Relaxed point defects in Sc2CSe (P63/mmc)

Each is one defect in a periodic cell, named by the atoms that it adds and removes. Nearby atoms may have rearranged, and its site needn't be the most stable one. Unless it was free, the lattice is the bulk crystal's, which may come from another functional.

One interstitial He atom (C6HeSc12Se6), relaxed in r2SCAN with the lattice free:
25
Lattice="-5.2853 -3.0515 0 5.2853 -3.0515 0 0 0 12.3593" pbc="T T T"
C -1.709 -3.063 0.154
Sc -1.709 -5.062 1.229
Sc -3.441 -2.063 1.229
Sc 0.023 -2.063 1.229
Se -3.479 -4.084 3.086
Se 0.061 -4.084 3.086
Se -1.709 -1.019 3.086
Sc -1.709 -5.104 4.95
Sc -3.477 -2.042 4.95
Sc 0.059 -2.042 4.95
C -5.233 -3.063 6.148
C 1.814 -3.063 6.148
C -1.709 -3.063 6.157
Sc -3.458 -4.072 7.361
Sc 0.039 -4.072 7.361
Sc -1.709 -1.044 7.361
Se 1.75 -5.06 9.208
Se 3.576 -2.12 9.208
Se 0.117 -2.008 9.208
He -1.709 -3.063 10.276
Sc 0.099 -4.106 11.159
Sc 3.576 -4.026 11.159
Sc 1.768 -1.055 11.159
C -5.233 -3.063 12.331
C 1.814 -3.063 12.331
